Relaxed structures from a DFT study of these cases:
- (dimethylamino)dimethyl(octyl)silane adsorbed on bare W(110)
- the reaction SiMe2(nOct)(NMe2) → C12H28NSi* + H* (by C-H scission; SiMe2(nOct)(NMe2) = (dimethylamino)dimethyl(octyl)silane) on bare W(110)
- the reaction SiMe2(nOct)(NMe2) → SiC11H26N* + CH3* (SiMe2(nOct)(NMe2) = (dimethylamino)dimethyl(octyl)silane) on bare W(110)
- the reaction SiMe2(nOct)(NMe2) → SiMe2(nOct)* + NMe2* (SiMe2(nOct)(NMe2) = (dimethylamino)dimethyl(octyl)silane) on bare W(110)

They can include metastable forms and reference structures, such as a clean host or a free molecule. Learned potentials proposed many of the starting structures, and made any amorphous part.

A slab (C12H29NSiW84), relaxed in r2SCAN+rVV10 with the first 42 atoms held:
127
Lattice="12.9382 0 0 -5.9863 11.47 0 0 0 30" pbc="T T F"
W 3.862 0.273 6
W 11.586 0.819 6
W 6.373 1.366 6
W 1.159 1.912 6
W 8.883 2.458 6
W 3.669 3.004 6
W -1.545 3.55 6
W 6.18 4.096 6
W 0.966 4.643 6
W 8.69 5.189 6
W 3.476 5.735 6
W -1.738 6.281 6
W 5.986 6.827 6
W 0.772 7.374 6
W 8.497 7.92 6
W 3.283 8.466 6
W -1.931 9.012 6
W 5.793 9.558 6
W 0.579 10.104 6
W -4.635 10.651 6
W 3.09 11.197 6
W 0 0 8.235
W 7.724 0.546 8.235
W 2.51 1.092 8.235
W 10.235 1.639 8.235
W 5.021 2.185 8.235
W -0.193 2.731 8.235
W 7.531 3.277 8.235
W 2.317 3.823 8.235
W 10.042 4.37 8.235
W 4.828 4.916 8.235
W -0.386 5.462 8.235
W 7.338 6.008 8.235
W 2.124 6.554 8.235
W -3.09 7.1 8.235
W 4.635 7.647 8.235
W -0.579 8.193 8.235
W 7.145 8.739 8.235
W 1.931 9.285 8.235
W -3.283 9.832 8.235
W 4.442 10.378 8.235
W -0.772 10.924 8.235
W 3.853 0.259 10.488
W 11.587 0.821 10.476
W 6.372 1.365 10.474
W 1.16 1.914 10.477
W 8.883 2.458 10.475
W 3.671 3.003 10.477
W -1.544 3.551 10.478
W 6.179 4.095 10.475
W 0.965 4.644 10.48
W 8.689 5.191 10.474
W 3.476 5.732 10.478
W -1.741 6.283 10.474
W 5.988 6.827 10.477
W 0.773 7.374 10.475
W 8.504 7.936 10.494
W 3.282 8.465 10.479
W -1.935 9.013 10.48
W 5.795 9.557 10.478
W 0.581 10.106 10.473
W -4.635 10.648 10.486
W 3.093 11.196 10.478
W 12.922 0.013 12.616
W 7.729 0.55 12.64
W 2.504 1.111 12.632
W 10.233 1.638 12.641
W 5.022 2.189 12.637
W -0.193 2.736 12.637
W 7.53 3.273 12.637
W 2.318 3.831 12.645
W 10.046 4.363 12.633
W 4.822 4.916 12.644
W -0.377 5.458 12.636
W 7.334 6 12.62
W 2.127 6.548 12.648
W -3.076 7.101 12.643
W 4.62 7.641 12.629
W -0.563 8.183 12.61
W 1.937 9.282 12.638
W 4.436 10.38 12.634
W -0.752 10.925 12.622
W 7.133 8.752 12.66
W -3.282 9.829 12.781
H -2.753 6.918 14.919
H 6.792 8.19 14.864
H 2.902 0.693 15.073
H -1.126 10.8 15.087
H 10.023 4.466 15.199
N -3.112 10.042 15.187
H 7.751 0.821 15.432
H 7.838 3.356 15.448
H -1.237 9.039 15.354
H -4.69 11.461 15.402
H 9.942 1.955 15.46
H 7.955 5.898 15.457
H 1.556 9.769 15.526
C -1.687 10 15.602
H 3.806 10.875 15.629
C -3.627 11.369 15.615
H 6.671 9.775 15.683
C 7.101 8.775 15.755
C -3.223 7.071 15.914
Si -4.015 8.755 16.124
C 9.474 4.551 16.158
C 8.769 5.9 16.199
C 9.279 2.026 16.34
C 8.543 3.357 16.297
C 8.355 0.819 16.358
C 2.153 9.767 16.448
H 2.686 8.816 16.486
C 3.099 10.958 16.468
H -2.359 7.018 16.591
H 6.587 8.258 16.574
H 2.541 0.067 16.684
H -1.581 10.192 16.677
H 10.255 4.517 16.928
H 7.631 0.914 17.178
H 9.944 2 17.213
H 7.923 3.468 17.195
H 8.286 6.026 17.177
H 1.455 9.803 17.29
H 3.704 10.945 17.382
C -3.881 9.175 17.95
H -4.467 10.054 18.226
H -2.858 9.319 18.301
H -4.293 8.329 18.508

A slab (C12H29NSiW84), relaxed in r2SCAN+rVV10 with the first 42 atoms held:
127
Lattice="12.9382 0 0 -5.9863 11.47 0 0 0 30" pbc="T T F"
W 3.862 0.273 6
W 11.586 0.819 6
W 6.373 1.366 6
W 1.159 1.912 6
W 8.883 2.458 6
W 3.669 3.004 6
W -1.545 3.55 6
W 6.18 4.096 6
W 0.966 4.643 6
W 8.69 5.189 6
W 3.476 5.735 6
W -1.738 6.281 6
W 5.986 6.827 6
W 0.772 7.374 6
W 8.497 7.92 6
W 3.283 8.466 6
W -1.931 9.012 6
W 5.793 9.558 6
W 0.579 10.104 6
W -4.635 10.651 6
W 3.09 11.197 6
W 0 0 8.235
W 7.724 0.546 8.235
W 2.51 1.092 8.235
W 10.235 1.639 8.235
W 5.021 2.185 8.235
W -0.193 2.731 8.235
W 7.531 3.277 8.235
W 2.317 3.823 8.235
W 10.042 4.37 8.235
W 4.828 4.916 8.235
W -0.386 5.462 8.235
W 7.338 6.008 8.235
W 2.124 6.554 8.235
W -3.09 7.1 8.235
W 4.635 7.647 8.235
W -0.579 8.193 8.235
W 7.145 8.739 8.235
W 1.931 9.285 8.235
W -3.283 9.832 8.235
W 4.442 10.378 8.235
W -0.772 10.924 8.235
W 3.86 0.272 10.478
W 11.587 0.818 10.481
W 6.376 1.37 10.479
W 1.159 1.911 10.481
W 8.887 2.458 10.478
W 3.67 3.005 10.475
W -1.542 3.549 10.479
W 6.181 4.1 10.474
W 0.967 4.644 10.479
W 8.69 5.182 10.482
W 3.478 5.737 10.479
W -1.737 6.282 10.476
W 5.987 6.826 10.476
W 0.77 7.376 10.481
W 8.497 7.918 10.475
W 3.28 8.467 10.48
W -1.932 9.013 10.48
W 5.79 9.557 10.478
W 0.575 10.107 10.481
W -4.635 10.649 10.478
W 3.088 11.197 10.479
W 7.73 0.537 12.634
W 2.509 1.092 12.645
W 10.242 1.633 12.634
W 5.01 2.191 12.617
W -0.186 2.73 12.645
W 2.319 3.833 12.632
W 10.054 4.367 12.637
W 4.823 4.922 12.634
W -0.382 5.463 12.638
W 7.335 6.014 12.634
W 2.123 6.559 12.647
W -3.09 7.096 12.638
W 4.632 7.648 12.644
W -0.579 8.192 12.643
W 7.139 8.734 12.638
W 1.93 9.282 12.644
W -3.292 9.824 12.635
W 4.44 10.374 12.642
W -0.774 10.932 12.646
W 6.95 11.463 12.639
W 7.536 3.28 12.681
H 7.422 2.871 14.709
H 2.594 1.036 15.074
H 0.403 2.511 15.233
H -1.19 11.042 15.201
H -3.463 10.032 15.311
H 0.318 0.044 15.415
H -1.79 3.922 15.512
H -1.381 8.536 15.594
H 8.581 0.943 15.745
H 7.071 4.322 15.744
C 7.187 3.242 15.78
H 11.129 1.498 15.857
H 8.932 5.836 15.909
H 6.216 2.765 15.97
C 2.31 0.58 16.05
C -3.084 10.653 16.146
C 0.799 0.634 16.216
C 0.234 2.046 16.223
C -1.564 10.619 16.155
H 0.092 9.213 16.295
C -0.998 9.223 16.358
C -1.793 3.549 16.547
C 11.691 2.119 16.568
C 8.299 1.366 16.725
N 8.196 2.811 16.663
H 2.784 1.233 16.794
H 0.802 2.668 16.927
H -1.187 11.297 16.931
H 7.339 0.92 17.011
C 8.966 5.617 16.981
H -1.101 4.21 17.091
H -3.462 10.164 17.054
H 0.525 0.129 17.152
Si 9.455 3.847 17.304
H -1.29 8.823 17.333
H 7.998 5.878 17.414
H -3.223 6.283 17.419
H 9.052 1.058 17.451
H 11.542 1.663 17.555
C 9.569 3.503 19.14
H 9.812 2.46 19.353
H 8.625 3.731 19.639
H 10.35 4.117 19.595

A slab (C12H29NSiW84), relaxed in r2SCAN+rVV10 with the first 42 atoms held:
127
Lattice="12.9382 0 0 -5.9863 11.47 0 0 0 30" pbc="T T F"
W 3.862 0.273 6
W 11.586 0.819 6
W 6.373 1.366 6
W 1.159 1.912 6
W 8.883 2.458 6
W 3.669 3.004 6
W -1.545 3.55 6
W 6.18 4.096 6
W 0.966 4.643 6
W 8.69 5.189 6
W 3.476 5.735 6
W -1.738 6.281 6
W 5.986 6.827 6
W 0.772 7.374 6
W 8.497 7.92 6
W 3.283 8.466 6
W -1.931 9.012 6
W 5.793 9.558 6
W 0.579 10.104 6
W -4.635 10.651 6
W 3.09 11.197 6
W 0 0 8.235
W 7.724 0.546 8.235
W 2.51 1.092 8.235
W 10.235 1.639 8.235
W 5.021 2.185 8.235
W -0.193 2.731 8.235
W 7.531 3.277 8.235
W 2.317 3.823 8.235
W 10.042 4.37 8.235
W 4.828 4.916 8.235
W -0.386 5.462 8.235
W 7.338 6.008 8.235
W 2.124 6.554 8.235
W -3.09 7.1 8.235
W 4.635 7.647 8.235
W -0.579 8.193 8.235
W 7.145 8.739 8.235
W 1.931 9.285 8.235
W -3.283 9.832 8.235
W 4.442 10.378 8.235
W -0.772 10.924 8.235
W 3.861 0.273 10.472
W 11.576 0.801 10.508
W 6.373 1.367 10.472
W 1.148 1.898 10.483
W 8.888 2.458 10.476
W 3.672 3.004 10.469
W -1.544 3.552 10.481
W 6.183 4.096 10.474
W 0.966 4.642 10.47
W 8.692 5.19 10.481
W 3.476 5.731 10.468
W -1.737 6.284 10.479
W 5.985 6.83 10.475
W 0.775 7.379 10.478
W 8.497 7.92 10.476
W 3.295 8.479 10.489
W -1.933 9.01 10.475
W 5.805 9.579 10.498
W 0.568 10.102 10.461
W -4.64 10.647 10.476
W 3.081 11.189 10.484
W 7.707 0.569 12.604
W 2.543 1.096 12.597
W 10.205 1.652 12.646
W 5.021 2.192 12.636
W -0.198 2.76 12.629
W 7.529 3.281 12.642
W 2.328 3.823 12.631
W 10.046 4.383 12.637
W 4.825 4.899 12.633
W -0.38 5.476 12.641
W 7.35 5.999 12.633
W 2.129 6.527 12.635
W -3.078 7.099 12.641
W 4.65 7.606 12.605
W -0.569 8.186 12.644
W 7.152 8.745 12.638
W -3.276 9.826 12.62
W -0.77 10.919 12.62
W 1.942 9.265 12.667
W 0.008 0.01 12.804
W 4.422 10.393 12.824
H 2.03 9.172 14.637
C 3.09 9.636 14.648
H -0.534 2.46 14.926
N 0.223 0.462 15.011
H 5.405 7.968 15.134
H 7.077 8.496 15.113
Si 5.485 11.14 15.125
H 1.238 2.302 15.181
H 3.605 8.848 15.198
H 7.433 5.965 15.316
H 2.908 10.472 15.322
H 2.283 0.236 15.407
C 0.262 1.873 15.424
H 7.562 3.373 15.469
H -4.626 10.203 15.492
H 7.441 0.821 15.562
H 10.288 1.869 15.648
H 5.716 5.703 15.597
C -4.656 11.265 15.726
C 6.201 8.364 15.786
H 5.857 3.331 15.875
C 6.664 5.912 16.112
H 5.79 0.82 16.151
C 10.493 0.922 16.157
C 6.858 3.403 16.32
H 9.53 0.497 16.438
C 5.757 9.699 16.355
C 6.833 0.884 16.474
H 0.085 1.983 16.501
C 6.552 7.27 16.789
H -4.759 11.404 16.809
H 4.81 9.567 16.89
C 6.99 4.743 17.031
H 7.052 0.008 17.089
H 11.027 1.145 17.087
H 6.47 10.041 17.114
C 7.104 2.19 17.206
H 7.485 7.523 17.307
H 8.002 4.856 17.439
H 8.136 2.21 17.574
H 5.77 7.228 17.557
H 6.306 4.762 17.889
H 6.461 2.255 18.092

A slab (C12H29NSiW84), relaxed in r2SCAN+rVV10 with the first 42 atoms held:
127
Lattice="12.9382 0 0 -5.9863 11.47 0 0 0 30" pbc="T T F"
W 3.862 0.273 6
W 11.586 0.819 6
W 6.373 1.366 6
W 1.159 1.912 6
W 8.883 2.458 6
W 3.669 3.004 6
W -1.545 3.55 6
W 6.18 4.096 6
W 0.966 4.643 6
W 8.69 5.189 6
W 3.476 5.735 6
W -1.738 6.281 6
W 5.986 6.827 6
W 0.772 7.374 6
W 8.497 7.92 6
W 3.283 8.466 6
W -1.931 9.012 6
W 5.793 9.558 6
W 0.579 10.104 6
W -4.635 10.651 6
W 3.09 11.197 6
W 0 0 8.235
W 7.724 0.546 8.235
W 2.51 1.092 8.235
W 10.235 1.639 8.235
W 5.021 2.185 8.235
W -0.193 2.731 8.235
W 7.531 3.277 8.235
W 2.317 3.823 8.235
W 10.042 4.37 8.235
W 4.828 4.916 8.235
W -0.386 5.462 8.235
W 7.338 6.008 8.235
W 2.124 6.554 8.235
W -3.09 7.1 8.235
W 4.635 7.647 8.235
W -0.579 8.193 8.235
W 7.145 8.739 8.235
W 1.931 9.285 8.235
W -3.283 9.832 8.235
W 4.442 10.378 8.235
W -0.772 10.924 8.235
W 3.861 0.271 10.475
W 11.583 0.82 10.48
W 6.371 1.365 10.475
W 1.154 1.912 10.478
W 8.883 2.458 10.48
W 3.666 3 10.48
W -1.545 3.551 10.482
W 6.181 4.098 10.478
W 0.967 4.643 10.48
W 8.691 5.189 10.479
W 3.48 5.733 10.481
W -1.735 6.282 10.478
W 5.989 6.827 10.48
W 0.775 7.374 10.48
W 8.496 7.921 10.475
W 3.285 8.464 10.48
W -1.931 9.013 10.476
W 5.793 9.558 10.476
W 0.577 10.103 10.479
W -4.635 10.657 10.481
W 3.088 11.195 10.478
W 12.926 0.002 12.637
W 7.723 0.537 12.634
W 10.229 1.637 12.641
W 5.031 2.182 12.621
W -0.199 2.735 12.636
W 7.531 3.272 12.639
W 2.311 3.833 12.636
W 10.045 4.376 12.64
W 4.825 4.91 12.647
W -0.384 5.466 12.64
W 7.35 6.013 12.641
W 2.125 6.558 12.645
W -3.082 7.105 12.636
W 4.633 7.651 12.637
W -0.576 8.193 12.644
W 7.145 8.746 12.638
W 1.932 9.282 12.648
W -3.281 9.824 12.634
W 4.438 10.376 12.639
W -0.769 10.919 12.634
W 2.505 1.089 12.681
H 2.578 1.439 14.72
H 7.428 3.38 15.124
H 7.598 5.832 15.071
H 9.57 1.887 15.293
H 9.749 4.349 15.338
H 5.254 4.82 15.284
H 11.728 0.44 15.549
H -3.103 11.444 15.746
C 2.792 1.056 15.791
H -1.109 2.864 15.841
H 1.447 3.388 15.761
H 5.416 6.49 15.801
H -4.99 9.972 15.912
H 3.771 1.508 15.997
C 7.753 3.92 16.041
C 7.22 5.343 15.996
C 5.703 5.466 16.062
C 9.264 3.823 16.182
C 9.775 2.393 16.254
C 11.756 0.832 16.577
C 11.26 2.279 16.576
N 1.781 1.503 16.663
C 1.711 2.949 16.739
H 7.667 5.932 16.807
H 7.28 3.364 16.86
H 9.199 1.832 17.001
H 2.68 3.366 17.036
C -5.027 10.185 16.985
H 11.05 0.205 17.143
H 9.577 4.374 17.079
Si 0.508 0.493 17.315
C 5.108 5.101 17.415
H 4.034 5.289 17.428
H 7.146 9.533 17.416
H -4.066 9.902 17.422
H 11.441 2.754 17.55
H 0.961 3.268 17.462
H 5.265 4.049 17.662
H 5.56 5.701 18.209
C 0.42 0.838 19.152
H 0.196 1.885 19.366
H 12.572 0.237 19.617
H 1.366 0.597 19.642

A slab (C12H29NSiW84), relaxed in r2SCAN+rVV10 with the first 42 atoms held:
127
Lattice="12.9382 0 0 -5.9863 11.47 0 0 0 30" pbc="T T F"
W 3.862 0.273 6
W 11.586 0.819 6
W 6.373 1.366 6
W 1.159 1.912 6
W 8.883 2.458 6
W 3.669 3.004 6
W -1.545 3.55 6
W 6.18 4.096 6
W 0.966 4.643 6
W 8.69 5.189 6
W 3.476 5.735 6
W -1.738 6.281 6
W 5.986 6.827 6
W 0.772 7.374 6
W 8.497 7.92 6
W 3.283 8.466 6
W -1.931 9.012 6
W 5.793 9.558 6
W 0.579 10.104 6
W -4.635 10.651 6
W 3.09 11.197 6
W 0 0 8.235
W 7.724 0.546 8.235
W 2.51 1.092 8.235
W 10.235 1.639 8.235
W 5.021 2.185 8.235
W -0.193 2.731 8.235
W 7.531 3.277 8.235
W 2.317 3.823 8.235
W 10.042 4.37 8.235
W 4.828 4.916 8.235
W -0.386 5.462 8.235
W 7.338 6.008 8.235
W 2.124 6.554 8.235
W -3.09 7.1 8.235
W 4.635 7.647 8.235
W -0.579 8.193 8.235
W 7.145 8.739 8.235
W 1.931 9.285 8.235
W -3.283 9.832 8.235
W 4.442 10.378 8.235
W -0.772 10.924 8.235
W 3.861 0.271 10.475
W 11.586 0.823 10.476
W 6.374 1.367 10.471
W 1.158 1.912 10.477
W 8.885 2.46 10.476
W 3.669 3.004 10.473
W -1.542 3.549 10.478
W 6.18 4.103 10.478
W 0.969 4.647 10.477
W 8.703 5.189 10.466
W 3.481 5.749 10.498
W -1.737 6.282 10.475
W 5.993 6.822 10.472
W 0.784 7.383 10.497
W 8.494 7.917 10.477
W 3.285 8.462 10.486
W -1.93 9.009 10.476
W 5.784 9.552 10.484
W 0.577 10.106 10.471
W -4.632 10.654 10.474
W 3.086 11.185 10.486
W 0.012 0.021 12.641
W 7.717 0.568 12.627
W 10.243 1.644 12.637
W 5.027 2.187 12.635
W -0.195 2.737 12.646
W 7.539 3.267 12.623
W 2.319 3.812 12.628
W 10.031 4.374 12.637
W -0.395 5.457 12.628
W -3.112 7.1 12.64
W -0.606 8.186 12.631
W 7.168 8.787 12.621
W -3.282 9.843 12.638
W 4.464 10.378 12.638
W -0.788 10.931 12.609
W 2.514 1.098 12.651
W 4.824 4.876 12.656
W 7.332 6.031 12.655
W 2.122 6.534 12.686
W 4.645 7.647 12.744
W 1.904 9.318 12.748
C 5.735 6.055 14.37
H 6.803 6.032 14.735
H 5.344 7.014 14.784
H 5.229 5.25 14.942
Si 3.13 8.099 14.936
N 1.782 9.357 15.009
H 1.64 5.976 15.132
H 0.181 7.96 15.134
H 5.119 10.335 15.157
H 1.371 11.406 15.285
H 6.233 9.028 15.363
H -0.268 9.67 15.364
H 3.092 10.993 15.374
H 0.079 0.207 15.489
C 0.497 8.914 15.574
C 2.094 10.654 15.638
H 2.081 1.662 15.652
C 2.377 6.54 15.728
H 4.078 3.246 15.762
C 5.474 9.606 15.911
H 3.185 5.843 15.959
H -4.838 10.409 16.045
C 4.342 8.677 16.32
C -5.57 11.147 16.397
H 3.074 0.465 16.457
C 2.352 1.27 16.645
H 5.035 2.091 16.677
H 1.875 6.808 16.664
H 0.571 8.781 16.661
H 2.005 10.586 16.73
C 4.293 2.888 16.775
H 4.745 7.774 16.793
C 6.176 10.409 16.998
H 3.709 9.151 17.081
C 1.106 0.686 17.302
H 4.753 3.704 17.338
C 3.021 2.38 17.443
H 5.471 11.121 17.446
H 0.407 1.493 17.55
H 2.313 3.208 17.567
H 6.509 9.747 17.807
H 1.38 0.21 18.252
H 3.249 2.018 18.453

A slab (C12H29NSiW84), relaxed in r2SCAN+rVV10 with the first 42 atoms held:
127
Lattice="12.9382 0 0 -5.9863 11.47 0 0 0 30" pbc="T T F"
W 3.862 0.273 6
W 11.586 0.819 6
W 6.373 1.366 6
W 1.159 1.912 6
W 8.883 2.458 6
W 3.669 3.004 6
W -1.545 3.55 6
W 6.18 4.096 6
W 0.966 4.643 6
W 8.69 5.189 6
W 3.476 5.735 6
W -1.738 6.281 6
W 5.986 6.827 6
W 0.772 7.374 6
W 8.497 7.92 6
W 3.283 8.466 6
W -1.931 9.012 6
W 5.793 9.558 6
W 0.579 10.104 6
W -4.635 10.651 6
W 3.09 11.197 6
W 0 0 8.235
W 7.724 0.546 8.235
W 2.51 1.092 8.235
W 10.235 1.639 8.235
W 5.021 2.185 8.235
W -0.193 2.731 8.235
W 7.531 3.277 8.235
W 2.317 3.823 8.235
W 10.042 4.37 8.235
W 4.828 4.916 8.235
W -0.386 5.462 8.235
W 7.338 6.008 8.235
W 2.124 6.554 8.235
W -3.09 7.1 8.235
W 4.635 7.647 8.235
W -0.579 8.193 8.235
W 7.145 8.739 8.235
W 1.931 9.285 8.235
W -3.283 9.832 8.235
W 4.442 10.378 8.235
W -0.772 10.924 8.235
W 3.856 0.256 10.492
W 11.587 0.822 10.472
W 6.372 1.366 10.478
W 1.159 1.914 10.474
W 8.881 2.46 10.476
W 3.67 2.998 10.478
W -1.546 3.548 10.475
W 6.184 4.101 10.484
W 0.961 4.642 10.476
W 8.687 5.187 10.476
W 3.475 5.729 10.474
W -1.738 6.279 10.471
W 5.991 6.831 10.486
W 0.774 7.373 10.475
W 8.503 7.93 10.494
W 3.283 8.463 10.485
W -1.93 9.011 10.475
W 5.789 9.569 10.463
W 0.579 10.104 10.476
W -4.635 10.646 10.482
W 3.089 11.201 10.478
W 7.724 0.56 12.639
W 2.51 1.1 12.633
W 10.23 1.638 12.644
W 5.018 2.182 12.647
W -0.192 2.725 12.631
W 7.519 3.296 12.644
W 2.312 3.809 12.648
W 10.038 4.359 12.632
W 4.8 4.911 12.646
W -0.368 5.442 12.626
W 2.115 6.522 12.645
W -3.044 7.083 12.618
W 4.595 7.621 12.643
W -0.553 8.188 12.624
W 4.447 10.394 12.635
W -0.758 10.913 12.633
W 6.945 11.46 12.613
W 7.29 6.023 12.68
W 7.159 8.745 12.672
W 1.915 9.288 12.659
W -3.293 9.824 12.795
H 3.635 9.04 13.721
C 7.084 7.652 14.598
H 7.225 6.53 14.724
H -2.657 6.594 14.806
H 10.327 4.265 15.035
H 6.13 7.811 15.122
N -3.517 9.777 15.136
H 10.535 1.769 15.204
H 2.208 0.41 15.28
H -5.293 10.95 15.305
H -1.544 9.024 15.43
H 4.745 10.684 15.392
Si 8.531 8.242 15.647
H -1.706 10.78 15.554
C -4.254 10.964 15.648
C -3.156 6.846 15.772
C -2.182 9.825 15.797
H 8.602 0.401 15.905
H 8.43 2.939 15.912
H 8.208 5.339 15.86
C 10.051 4.323 16.111
H 2.736 9.323 16.09
C 10.203 1.786 16.262
C 9.177 5.549 16.328
H -2.311 7.159 16.393
C 4.354 10.721 16.424
C 9.357 3.027 16.495
C 9.471 0.49 16.573
H -1.926 4.43 16.628
H 4.237 8.55 16.592
C 3.61 9.433 16.739
H -4.238 10.984 16.744
H 11.133 1.848 16.843
H -2.285 9.753 16.888
H 5.236 10.818 17.069
H 8.978 5.669 17.399
C 7.862 8.563 17.369
H 7.042 9.284 17.359
H 9.069 0.533 17.594
H 9.056 3.071 17.55
H 7.457 7.622 17.75
H 3.259 9.427 17.774
H -4.322 8.912 18.079

A slab (C12H29NSiW84), relaxed in r2SCAN+rVV10 with the first 42 atoms held:
127
Lattice="12.9382 0 0 -5.9863 11.47 0 0 0 30" pbc="T T F"
W 3.862 0.273 6
W 11.586 0.819 6
W 6.373 1.366 6
W 1.159 1.912 6
W 8.883 2.458 6
W 3.669 3.004 6
W -1.545 3.55 6
W 6.18 4.096 6
W 0.966 4.643 6
W 8.69 5.189 6
W 3.476 5.735 6
W -1.738 6.281 6
W 5.986 6.827 6
W 0.772 7.374 6
W 8.497 7.92 6
W 3.283 8.466 6
W -1.931 9.012 6
W 5.793 9.558 6
W 0.579 10.104 6
W -4.635 10.651 6
W 3.09 11.197 6
W 0 0 8.235
W 7.724 0.546 8.235
W 2.51 1.092 8.235
W 10.235 1.639 8.235
W 5.021 2.185 8.235
W -0.193 2.731 8.235
W 7.531 3.277 8.235
W 2.317 3.823 8.235
W 10.042 4.37 8.235
W 4.828 4.916 8.235
W -0.386 5.462 8.235
W 7.338 6.008 8.235
W 2.124 6.554 8.235
W -3.09 7.1 8.235
W 4.635 7.647 8.235
W -0.579 8.193 8.235
W 7.145 8.739 8.235
W 1.931 9.285 8.235
W -3.283 9.832 8.235
W 4.442 10.378 8.235
W -0.772 10.924 8.235
W 3.86 0.266 10.473
W 11.585 0.817 10.465
W 6.372 1.362 10.475
W 1.165 1.923 10.488
W 8.882 2.455 10.473
W 3.661 2.995 10.491
W -1.546 3.553 10.472
W 6.18 4.094 10.462
W 0.966 4.652 10.478
W 8.697 5.2 10.48
W 3.468 5.723 10.481
W -1.74 6.287 10.478
W 5.997 6.834 10.483
W 0.773 7.374 10.472
W 8.498 7.93 10.493
W 3.284 8.461 10.478
W -1.935 9.007 10.478
W 5.792 9.556 10.48
W 0.582 10.102 10.474
W -4.634 10.654 10.488
W 3.088 11.193 10.477
W 12.919 0.017 12.616
W 7.732 0.541 12.644
W 10.221 1.62 12.628
W 5.054 2.181 12.616
W -0.227 2.738 12.607
W 7.532 3.273 12.624
W 10.041 4.358 12.623
W 4.837 4.906 12.63
W -0.367 5.467 12.619
W 7.329 5.986 12.615
W 2.126 6.527 12.646
W 4.615 7.632 12.62
W -0.56 8.202 12.624
W 1.935 9.284 12.641
W 4.435 10.374 12.632
W -0.776 10.92 12.621
W 2.473 1.106 12.73
W 2.35 3.818 12.739
W -3.066 7.1 12.734
W 7.126 8.749 12.749
W -3.283 9.863 12.663
N 2.396 2.458 14.475
H -2.639 6.339 14.575
H 6.19 8.576 14.664
H 0.266 2.385 14.808
H 4.515 2.506 14.85
Si -4.046 8.573 14.853
H 9.993 4.264 15.017
H 7.867 5.659 15.288
C -3.281 6.881 15.349
H 10.033 1.897 15.369
C 1.22 2.437 15.362
C 3.553 2.502 15.388
C 7.055 8.564 15.386
H 7.897 0.652 15.513
H 7.844 3.165 15.498
H 4.046 10.848 15.489
H 1.865 9.589 15.609
C 8.762 5.783 15.922
H -2.18 9.855 15.95
H -3.673 10.802 15.939
H 1.228 1.549 16.007
H 1.194 3.338 15.986
H 3.542 3.419 15.992
C 9.489 4.447 15.995
H -2.477 7.144 16.049
H 6.858 7.666 15.975
H 6.888 9.459 15.989
H 3.55 1.629 16.051
C -3.262 9.801 16.075
C 9.427 1.941 16.293
C 8.621 3.234 16.279
C 8.583 0.681 16.379
H 3.164 8.708 16.411
C 3.42 10.871 16.397
C 2.563 9.618 16.456
H 10.317 4.509 16.711
H 8.397 6.068 16.916
H 10.151 1.965 17.118
H -3.485 9.464 17.095
H 8.086 3.358 17.228
H 4.118 10.894 17.243
H 7.937 0.72 17.266
H 1.964 9.591 17.37
